Relaxed structures from a DFT study of an O vacancy near the interface of amorphous HfO2 on amorphous Al2O3

They can include metastable forms and reference structures, such as a clean host or a free molecule. Learned potentials proposed many of the starting structures, and made any amorphous part.

A reaction's end (Al52HHf40O157, charge +1), relaxed in r2SCAN:
250
Lattice="11 0 0 0 11 0 0 0 23.3476" pbc="T T T"
Al 7.759 5.712 0.02
Al 3.294 7.261 0.068
O 0.768 4.559 0.151
Hf 10.992 6.603 0.255
O 2.3 0.255 0.441
Hf 1.174 9.535 0.356
Hf 4.838 2.284 0.466
O 9.739 3.027 0.49
O 3.714 5.584 0.614
O 7.027 7.221 0.664
Hf 8.212 1.806 0.791
Hf 4.509 10.033 1.034
Hf 7.987 8.929 1.107
O 1.671 7.695 1.223
O 9.942 8.196 1.17
O 4.397 7.901 1.389
O 8.568 10.945 1.447
O 1.023 2.036 1.628
O 7.492 4.971 1.624
Hf 5.364 5.869 1.878
O 6.274 9.818 1.903
O 4.347 1.12 1.985
O 5.073 3.78 1.956
O 10.174 5.651 2.007
Hf 0.079 3.832 2.172
O 0.722 9.995 2.291
O 7.001 1.745 2.533
O 3.271 9.963 2.613
Hf 2.331 0.804 2.737
O 1.652 4.459 3.064
Hf 2.875 8.008 3.117
Hf 10.624 8.434 3.14
O 8.426 9.066 3.188
Hf 8.437 5.281 3.364
O 3.907 6.305 3.36
Hf 7.382 10.929 3.413
O 9.562 3.497 3.544
O 6.597 6.48 3.515
Hf 5.317 2.663 3.674
O 1.13 7.277 3.745
O 3.5 1.868 4.125
O 9.424 6.992 4.169
O 7.103 3.964 4.348
O 1.272 0.919 4.436
O 8.999 0.611 4.46
O 4.54 4.248 4.623
Hf 2.641 5.149 4.64
Hf 7.481 7.948 4.753
O 6.407 9.781 4.802
O 3.239 8.573 4.966
O 10.753 9.217 4.98
O 6.497 1.549 5.104
Hf 8.426 2.539 5.085
Hf 10.79 0.154 5.487
O 1.919 3.517 5.579
Hf 5.736 5.575 5.657
O 7.77 6.044 5.741
O 5.777 7.6 5.887
O 1.353 6.056 6.05
O 4.208 0.286 6.06
Hf 2.656 1.644 6.107
O 10.073 5.084 6.107
Hf 10.562 7.191 6.052
Hf 4.663 9.302 6.05
O 10.306 2.122 6.209
O 8.618 8.587 6.237
O 3.831 5.873 6.482
O 1.442 0.042 6.817
O 8.111 3.201 6.935
O 4.374 2.839 6.98
Hf 0.648 4.141 7.024
Hf 5.674 1.255 7.181
O 0.938 8.228 7.294
O 9.923 10.654 7.402
O 7.753 0.852 7.467
O 6.303 5.041 7.537
Hf 8.45 5.132 7.495
Hf 7.942 9.861 7.544
Hf 2.565 6.968 7.664
O 5.896 10.146 7.693
O 1.629 2.449 7.845
O 9.642 6.908 7.845
O 3.707 8.716 7.843
Hf 9.435 1.824 8.11
Hf 0.662 9.953 8.35
O 10.096 3.83 8.44
O 1.507 5.355 8.414
O 3.877 0.814 8.64
Hf 4.903 4.048 8.61
O 6.018 2.369 8.911
O 4.142 5.906 9.296
O 8.422 9.275 9.323
O 0.007 0.844 9.371
Hf 4.293 9.954 9.413
Hf 2.237 1.662 9.613
O 8.398 5.484 9.556
O 3.212 3.523 9.695
O 2.139 10.369 9.736
Hf 9.46 7.357 9.838
O 2.271 7.326 9.933
O 0.023 8.697 9.898
O 8.867 2.229 10.016
O 5.787 8.47 9.977
Hf 2.224 5.239 10.294
O 5.876 10.977 10.379
Hf 9.613 4.095 10.545
O 0.777 3.857 10.603
O 5.695 3.994 10.778
Hf 4.532 7.167 10.85
Hf 5.62 1.915 10.866
Hf 7.255 9.629 11.004
O 10.504 6.117 11.059
O 3.737 1.509 11.25
O 3.659 8.993 11.231
Hf 10.234 0.855 11.297
Hf 1.554 8.9 11.346
O 8.307 7.868 11.386
O 1.299 1.488 11.597
O 8.31 0.234 11.747
O 3.224 5.945 12.009
O 6.121 6.504 12.007
O 10.159 2.711 12.145
Al 6.544 4.791 12.052
O 0.021 10.114 12.08
O 8.326 4.577 12.164
Al 0.857 3.227 12.267
Al 2.753 1.226 12.734
O 6.543 2.004 12.665
Al 10.747 6.37 12.811
O 1.166 7.477 12.841
Al 7.447 7.396 12.88
O 6.803 9.129 12.936
O 0.571 4.821 13.167
O 2.161 10.441 13.2
Al 8.156 1.195 13.334
O 2.245 2.95 13.37
O 4.269 0.624 13.632
Al 2.761 6.592 13.633
O 9.096 6.771 13.643
O 9.876 0.667 13.684
O 6.547 4.485 13.818
Al 0.391 10.617 13.862
Al 8.298 4.314 13.987
O 3.571 8.174 13.993
Al 5.67 1.5 14.145
O 8.629 2.654 14.346
Al 3.607 9.998 14.251
O 7.026 0.389 14.527
O 4.411 5.826 14.496
Al 1.558 4.079 14.715
O 6.753 7.317 14.654
Al 6.833 9.616 14.657
O 0.93 1.158 14.874
Al 10.28 2.034 14.921
Al 4.905 7.491 15.026
O 1.988 5.825 15.099
Al 5.446 4.587 15.187
O 10.897 9.564 15.199
O 5.189 9.43 15.34
O 5.278 2.722 15.372
O 10.88 3.718 15.371
Al 8.477 7.232 15.38
O 8.31 9.104 15.507
O 8.527 5.143 15.649
O 3.112 10.813 15.774
O 2.448 3.183 16.016
Al 2.228 1.348 16.054
O 10.058 7.009 16.198
O 9.736 1.111 16.33
Al 9.368 10.322 16.317
Al 10.333 5.133 16.415
Al 0.116 8.398 16.506
O 4.196 7.252 16.682
Al 2.386 6.24 16.845
H 6.732 6.266 16.977
Al 4.288 10.283 17.033
Al 5.594 2.248 17.087
O 7.321 2.742 17.241
Al 7.699 4.504 17.195
O 1.65 7.883 17.199
O 5.441 0.573 17.414
O 0.786 5.476 17.359
O 7.131 7.129 17.369
Al 8.571 1.546 17.532
O 10.39 9.641 17.622
O 8.039 10.878 17.561
O 2.598 1.525 17.764
Al 2.68 3.351 17.821
O 9.573 4.359 17.881
Al 5.382 7.596 17.909
O 3.239 5.147 18.01
O 5.359 9.28 18.102
O 4.587 3.155 18.165
O 2.888 10.085 18.222
Al 4.914 4.825 18.649
Al 6.742 10.289 18.586
Al 2.058 8.67 18.718
O 1.192 3.499 18.9
O 7.534 5.046 18.949
Al 0.237 5.003 19.014
O 9.145 2.012 19.104
O 5.31 6.489 19.234
Al 10.688 10.379 19.218
Al 2.704 0.53 19.287
Al 7.877 6.926 19.251
O 7.505 8.806 19.398
Al 8.826 3.817 19.531
O 9.589 6.916 19.506
O 0.854 0.644 19.56
O 0.64 8.994 19.722
O 3.054 7.948 19.948
O 1.022 6.312 19.974
O 6.704 0.396 20.058
Al 0.984 2.319 20.183
O 2.752 2.051 20.292
O 5.165 4.375 20.449
O 9.416 10.724 20.367
Al 8.246 1.254 20.493
O 10.282 4.198 20.506
Al 10.869 7.58 20.451
O 3.768 10.682 20.566
O 7.828 3.039 20.795
Al 2.587 6.403 20.807
O 7.199 6.955 20.993
Al 3.744 3.203 21.083
Al 5.646 6.083 21.082
Al 7.194 8.707 21.134
O 2.764 4.671 21.15
Al 3.95 8.931 21.163
Al 5.317 0.291 21.27
O 5.148 2.158 21.469
O 5.636 9.377 21.51
Al 6.4 3.473 21.624
O 4.277 7.011 21.765
O 0.501 2.427 21.916
Al 9.442 10.548 22.11
O 10.946 8.133 22.171
O 8.447 0.992 22.273
Al 10.397 3.902 22.345
O 6.386 5.08 22.437
O 8.279 9.264 22.43
O 1.893 6.504 22.482
O 9.423 5.525 22.72
O 3.112 9.034 22.815
O 3.228 3.073 22.946
O 10.93 10.945 22.924
Al 2.497 4.733 22.964
O 5.262 0.354 23.075
Al 0.982 1.402 23.302
O 6.717 2.763 23.293

A reaction's end (Al52HHf40O157, charge +1), relaxed in r2SCAN:
250
Lattice="11 0 0 0 11 0 0 0 23.3476" pbc="T T T"
Al 0.989 1.37 0.001
Al 7.761 5.724 0.024
Al 3.28 7.272 0.079
O 0.768 4.563 0.191
Hf 10.978 6.588 0.277
Hf 1.143 9.506 0.351
O 2.3 0.226 0.479
Hf 4.843 2.314 0.477
O 9.729 3.041 0.547
O 3.708 5.602 0.621
O 7.025 7.233 0.67
Hf 8.199 1.824 0.814
Hf 4.482 10.051 1.034
Hf 7.975 8.948 1.108
O 1.663 7.685 1.243
O 9.923 8.19 1.174
O 4.384 7.918 1.392
O 8.556 10.957 1.452
O 7.491 4.983 1.627
O 1.019 2.023 1.662
Hf 5.363 5.883 1.873
O 6.256 9.836 1.895
O 4.336 1.141 1.99
O 5.072 3.799 1.967
O 10.166 5.646 2.023
Hf 0.076 3.824 2.191
O 0.725 9.976 2.303
O 6.98 1.747 2.536
Hf 2.33 0.787 2.746
O 3.296 9.962 2.66
O 1.66 4.466 3.055
Hf 2.859 8.008 3.129
Hf 10.606 8.433 3.136
O 8.4 9.067 3.189
Hf 8.425 5.272 3.376
O 3.9 6.309 3.362
Hf 7.343 10.922 3.422
O 9.546 3.486 3.547
O 6.578 6.47 3.521
Hf 5.305 2.653 3.668
O 1.105 7.282 3.757
O 3.499 1.843 4.133
O 9.401 6.99 4.161
O 7.082 3.944 4.347
O 8.983 0.593 4.444
O 1.257 0.902 4.433
O 4.527 4.232 4.622
Hf 2.645 5.135 4.634
Hf 7.463 7.938 4.75
O 6.373 9.757 4.802
O 3.212 8.522 5.002
O 10.716 9.201 4.982
O 6.48 1.512 5.082
Hf 8.411 2.517 5.065
Hf 10.77 0.134 5.471
O 1.913 3.487 5.545
Hf 5.728 5.554 5.648
O 7.764 6.018 5.72
O 5.771 7.573 5.898
O 1.338 6.027 6.026
Hf 10.559 7.16 6.019
O 4.191 0.242 6.072
Hf 2.646 1.615 6.081
O 10.06 5.046 6.066
Hf 4.646 9.259 6.066
O 10.3 2.098 6.181
O 8.588 8.559 6.248
O 3.827 5.828 6.496
O 1.437 0.008 6.79
O 8.095 3.16 6.918
O 4.362 2.792 6.968
Hf 0.632 4.087 6.978
Hf 5.659 1.212 7.167
O 0.925 8.21 7.257
O 7.733 0.8 7.432
O 9.911 10.623 7.401
O 6.302 5.017 7.524
Hf 8.448 5.098 7.465
Hf 2.527 6.939 7.647
Hf 7.932 9.814 7.569
O 5.887 10.095 7.721
O 1.636 2.402 7.811
O 9.657 6.867 7.818
O 3.709 8.664 7.865
Hf 9.417 1.771 8.076
Hf 0.679 9.931 8.32
O 10.089 3.776 8.396
O 1.531 5.265 8.355
Hf 4.88 4.034 8.583
O 3.918 0.754 8.679
O 6.019 2.352 8.876
O 0.031 0.809 9.337
O 4.13 5.906 9.304
O 8.4 9.201 9.35
Hf 4.322 9.876 9.436
O 8.402 5.454 9.519
Hf 2.259 1.649 9.588
O 3.199 3.513 9.653
O 2.154 10.296 9.737
O 2.079 7.269 9.816
Hf 9.467 7.285 9.819
O 10.963 8.714 9.866
O 8.826 2.152 9.953
O 5.847 8.417 10.034
Hf 2.173 5.23 10.259
Hf 9.617 3.997 10.479
O 5.895 10.902 10.465
O 0.798 3.775 10.564
O 5.653 3.98 10.743
Hf 5.645 1.873 10.802
Hf 4.668 7.036 10.88
O 10.578 6.021 10.97
Hf 7.315 9.559 11.066
O 3.761 1.536 11.218
Hf 1.526 8.78 11.248
O 3.644 8.819 11.195
Hf 10.289 0.745 11.26
O 1.332 1.436 11.548
O 8.456 7.828 11.473
O 8.342 0.202 11.766
O 10.169 2.612 12.046
O 8.335 4.396 12.031
Al 6.6 4.653 12.022
O 3.196 5.985 11.953
O 6.265 6.409 11.998
O 0.077 10.057 12.107
Al 0.866 3.139 12.227
O 6.587 2.089 12.607
Al 2.787 1.223 12.691
Al 10.771 6.224 12.735
O 1.12 7.403 12.797
Al 7.591 7.25 12.945
O 6.928 8.977 13.015
O 0.603 4.711 13.137
Al 8.267 1.352 13.258
O 2.149 10.605 13.317
O 2.238 2.869 13.376
O 4.344 0.615 13.536
O 9.119 6.29 13.556
Al 2.75 6.669 13.584
O 9.94 0.725 13.671
O 6.648 4.492 13.818
Al 0.396 10.648 13.902
Al 5.723 1.504 14.048
Al 8.46 4.499 13.951
O 3.337 8.332 14.072
O 8.746 2.791 14.281
O 4.483 6.136 14.251
Al 3.6 10.112 14.278
O 7.121 0.49 14.459
Al 6.907 9.746 14.6
Al 1.582 4.078 14.694
O 6.791 7.06 14.778
O 0.89 1.167 15.043
Al 10.297 2.087 14.971
O 2.101 5.798 15.04
Al 4.766 7.745 14.971
Al 5.837 5.394 15.064
O 5.256 9.476 15.143
O 10.832 9.595 15.214
O 5.109 2.469 15.43
H 4.169 2.827 15.413
O 10.938 3.759 15.444
O 8.225 9.121 15.587
O 8.51 5.135 15.817
O 3.222 10.896 15.84
Al 8.243 7.286 15.924
O 2.604 3.17 15.965
Al 2.22 1.349 16.13
O 9.634 1.157 16.31
O 9.994 7.071 16.265
Al 9.323 10.366 16.353
Al 10.304 5.171 16.494
Al 0.088 8.44 16.521
O 4.25 7.263 16.614
Al 2.432 6.303 16.791
Al 7.349 4.689 17.145
Al 5.582 2.248 17.18
O 7.251 2.834 17.174
O 1.668 7.959 17.174
Al 4.2 10.396 17.244
O 0.86 5.555 17.283
O 7.283 7.158 17.45
Al 8.476 1.614 17.502
O 5.423 0.607 17.64
O 10.368 9.701 17.643
O 7.972 10.932 17.558
O 2.644 1.575 17.812
Al 2.736 3.411 17.817
Al 5.53 7.559 17.795
O 3.26 5.218 17.985
O 5.351 9.259 18.004
O 9.808 4.488 18.08
O 4.593 3.229 18.188
O 2.79 10.155 18.311
Al 6.69 10.332 18.609
Al 4.877 4.901 18.701
Al 2.012 8.687 18.748
O 1.301 3.562 18.882
Al 0.33 5.033 18.941
O 7.539 5.04 18.912
O 9.059 2.064 19.061
O 5.337 6.552 19.207
Al 7.859 6.988 19.248
Al 10.664 10.456 19.237
Al 2.614 0.613 19.385
O 7.452 8.888 19.435
Al 8.879 3.871 19.509
O 0.776 0.774 19.567
O 9.537 7.014 19.613
O 0.608 9.06 19.752
O 1 6.36 19.962
O 3.019 7.981 19.972
O 6.689 0.439 20.101
Al 0.898 2.481 20.238
O 2.682 2.097 20.382
O 9.393 10.795 20.382
Al 8.227 1.318 20.499
O 10.411 4.024 20.549
O 5.14 4.434 20.468
Al 10.855 7.633 20.491
O 3.747 10.724 20.592
O 7.86 3.121 20.818
Al 2.561 6.431 20.826
O 7.178 6.995 21.002
Al 3.724 3.235 21.117
Al 5.637 6.129 21.096
O 2.734 4.697 21.162
Al 7.169 8.748 21.156
Al 3.926 8.962 21.176
Al 5.302 0.33 21.291
O 5.147 2.204 21.469
O 5.605 9.406 21.547
Al 6.407 3.514 21.63
O 4.253 7.032 21.768
O 0.528 2.411 22.016
Al 9.418 10.603 22.122
O 10.976 8.159 22.213
O 8.437 1.049 22.287
Al 10.41 3.863 22.398
O 8.273 9.302 22.438
O 6.372 5.115 22.452
O 1.872 6.509 22.498
O 9.427 5.513 22.713
O 3.082 9.039 22.822
O 3.24 3.11 22.969
Al 2.486 4.75 22.985
O 10.912 10.942 22.954
O 5.245 0.389 23.089
O 6.718 2.796 23.3

A reaction's end (Al52HHf40O157, charge +1), relaxed in r2SCAN:
250
Lattice="11 0 0 0 11 0 0 0 23.3476" pbc="T T T"
Al 7.771 5.716 0.015
Al 3.294 7.254 0.071
O 0.782 4.546 0.174
Hf 10.999 6.58 0.262
Hf 1.158 9.498 0.349
O 2.308 0.217 0.472
Hf 4.851 2.288 0.476
O 9.751 3.018 0.512
O 3.722 5.581 0.614
O 7.055 7.234 0.651
Hf 8.215 1.813 0.804
Hf 4.501 10.029 1.03
Hf 8.008 8.939 1.098
O 1.692 7.674 1.226
O 9.965 8.195 1.168
O 4.404 7.898 1.385
O 8.579 10.953 1.448
O 7.499 4.98 1.622
O 1.033 2.017 1.653
Hf 5.369 5.867 1.876
O 6.285 9.825 1.873
O 4.352 1.128 1.996
O 5.078 3.785 1.966
O 10.183 5.646 2.017
Hf 0.086 3.819 2.182
O 0.751 9.958 2.309
O 7.002 1.744 2.541
O 3.316 9.956 2.652
Hf 2.337 0.778 2.751
O 1.663 4.452 3.063
Hf 2.877 8.004 3.121
Hf 10.628 8.41 3.146
O 8.422 9.059 3.181
Hf 8.436 5.275 3.37
O 3.913 6.303 3.364
Hf 7.368 10.916 3.407
O 9.557 3.49 3.547
O 6.594 6.473 3.514
Hf 5.306 2.654 3.676
O 1.134 7.255 3.743
O 3.492 1.854 4.135
O 9.417 6.987 4.175
O 7.094 3.955 4.346
O 1.262 0.896 4.441
O 8.986 0.59 4.46
O 4.53 4.239 4.624
Hf 2.636 5.149 4.64
Hf 7.471 7.944 4.75
O 6.371 9.763 4.772
O 3.22 8.535 4.991
O 10.748 9.193 4.989
O 6.482 1.535 5.106
Hf 8.415 2.523 5.074
Hf 10.777 0.133 5.488
O 1.906 3.51 5.57
Hf 5.732 5.566 5.648
O 7.766 6.036 5.732
O 5.768 7.588 5.888
O 4.187 0.267 6.074
Hf 2.64 1.634 6.101
O 10.069 5.083 6.105
O 1.352 6.052 6.053
Hf 10.561 7.186 6.062
Hf 4.65 9.286 6.053
O 10.296 2.102 6.195
O 8.589 8.594 6.241
O 3.832 5.835 6.508
O 1.429 0.028 6.821
O 8.104 3.186 6.921
O 4.351 2.817 6.966
Hf 0.639 4.13 7.015
Hf 5.662 1.242 7.174
O 0.934 8.217 7.305
O 9.911 10.636 7.413
O 7.74 0.832 7.473
O 6.303 5.032 7.528
Hf 8.445 5.122 7.487
Hf 7.933 9.841 7.577
Hf 2.563 6.957 7.676
O 5.888 10.13 7.698
O 1.616 2.435 7.835
O 9.63 6.913 7.848
O 3.707 8.703 7.859
Hf 9.428 1.804 8.093
O 10.078 3.812 8.421
O 1.488 5.34 8.409
Hf 0.66 9.942 8.355
Hf 4.869 4.058 8.575
O 3.886 0.809 8.671
O 6.008 2.384 8.882
O 4.113 5.915 9.28
O 0.005 0.831 9.366
O 8.404 9.238 9.36
Hf 4.293 9.941 9.428
O 8.393 5.483 9.545
Hf 2.215 1.663 9.614
O 3.196 3.523 9.675
O 2.132 10.356 9.744
O 2.224 7.315 9.925
Hf 9.45 7.334 9.855
O 0.001 8.694 9.909
O 8.867 2.188 10.002
O 5.797 8.462 10.007
Hf 2.183 5.229 10.29
O 5.878 10.964 10.41
Hf 9.599 4.06 10.521
O 0.781 3.787 10.581
Hf 5.583 1.918 10.815
O 5.645 4.004 10.753
Hf 4.542 7.137 10.851
O 10.537 6.056 11.02
Hf 7.258 9.607 11.05
O 3.708 1.517 11.243
O 3.643 8.959 11.228
Hf 10.212 0.839 11.285
Hf 1.528 8.884 11.345
O 8.385 7.866 11.482
O 1.276 1.45 11.596
O 8.286 0.243 11.77
Al 6.545 4.751 12.025
O 3.209 5.94 11.985
O 6.147 6.486 11.997
O 8.293 4.461 12.071
O 10.981 10.109 12.101
O 10.144 2.69 12.152
Al 0.857 3.179 12.256
O 6.515 2.058 12.622
Al 2.733 1.202 12.721
Al 10.747 6.284 12.781
O 1.124 7.446 12.826
Al 7.47 7.332 12.938
O 6.813 9.088 12.973
O 0.609 4.771 13.139
O 2.123 10.441 13.212
Al 8.144 1.302 13.308
O 2.234 2.904 13.376
O 4.26 0.583 13.582
O 9.063 6.385 13.609
Al 2.744 6.588 13.602
O 9.836 0.73 13.702
O 6.601 4.553 13.814
Al 0.351 10.646 13.867
Al 8.386 4.544 13.972
O 3.541 8.175 13.97
Al 5.628 1.506 14.063
Al 3.583 9.99 14.236
O 8.573 2.78 14.405
O 4.399 5.841 14.41
O 7.012 0.454 14.494
Al 6.824 9.682 14.646
Al 1.532 4.089 14.713
O 6.753 7.277 14.693
O 0.894 1.171 14.9
Al 10.26 2.085 14.931
Al 4.899 7.496 14.971
Al 5.405 4.594 15.093
O 2.002 5.826 15.065
O 10.846 9.584 15.197
O 5.207 2.736 15.276
O 5.177 9.441 15.289
O 10.833 3.777 15.381
O 8.248 9.129 15.556
Al 8.285 7.27 15.742
O 8.456 5.202 15.807
O 3.108 10.816 15.76
H 7.654 2.76 15.872
O 2.431 3.184 16.003
Al 2.218 1.347 16.051
O 10.011 7.061 16.237
O 9.713 1.121 16.312
Al 9.378 10.324 16.312
Al 10.29 5.174 16.507
Al 0.12 8.413 16.505
O 4.236 7.232 16.629
O 7.349 2.681 16.838
Al 2.42 6.263 16.806
Al 5.524 2.243 16.98
Al 4.303 10.266 17.006
Al 7.233 5.113 17.135
O 1.681 7.924 17.165
O 0.851 5.518 17.31
O 5.443 0.58 17.365
O 7.271 7.031 17.367
Al 8.543 1.518 17.501
O 10.409 9.67 17.625
O 8.038 10.864 17.563
O 2.647 1.533 17.748
Al 2.706 3.36 17.793
Al 5.504 7.532 17.798
O 3.265 5.15 17.977
O 5.428 9.235 17.997
O 4.638 3.155 18.143
O 9.803 4.473 18.074
O 2.931 10.094 18.224
Al 6.748 10.273 18.593
Al 4.889 4.829 18.666
Al 2.084 8.682 18.708
O 1.292 3.511 18.904
O 7.543 5.042 18.912
O 8.995 2.079 19.037
Al 0.317 4.984 18.971
O 5.348 6.5 19.191
Al 10.709 10.41 19.221
Al 2.711 0.549 19.284
Al 7.898 6.973 19.267
O 7.5 8.832 19.425
O 0.853 0.702 19.532
Al 8.866 3.878 19.494
O 9.574 7.009 19.599
O 0.67 9.027 19.724
O 3.054 7.943 19.948
O 6.69 0.413 20.044
O 1.023 6.317 19.966
Al 0.998 2.375 20.217
O 2.77 2.043 20.314
O 5.162 4.391 20.447
O 9.431 10.809 20.352
Al 8.216 1.311 20.488
O 10.365 4.076 20.545
Al 10.907 7.61 20.473
O 3.775 10.678 20.562
O 7.865 3.108 20.817
Al 2.586 6.399 20.809
O 7.194 6.962 20.997
Al 3.756 3.201 21.098
Al 5.649 6.093 21.075
O 2.765 4.664 21.152
Al 7.196 8.712 21.157
Al 3.952 8.928 21.161
Al 5.314 0.299 21.272
O 5.177 2.172 21.467
O 5.638 9.382 21.527
Al 6.419 3.492 21.636
O 4.277 7.008 21.757
O 0.559 2.398 21.97
Al 9.44 10.597 22.095
O 0.006 8.149 22.195
O 8.423 1.019 22.27
Al 10.423 3.863 22.364
O 6.38 5.096 22.444
O 8.31 9.284 22.417
O 1.895 6.485 22.484
O 9.438 5.515 22.719
O 3.106 9.023 22.811
O 10.924 10.939 22.943
O 3.251 3.077 22.952
Al 2.505 4.726 22.97
O 5.245 0.364 23.075
Al 1.002 1.369 23.335
O 6.725 2.781 23.307
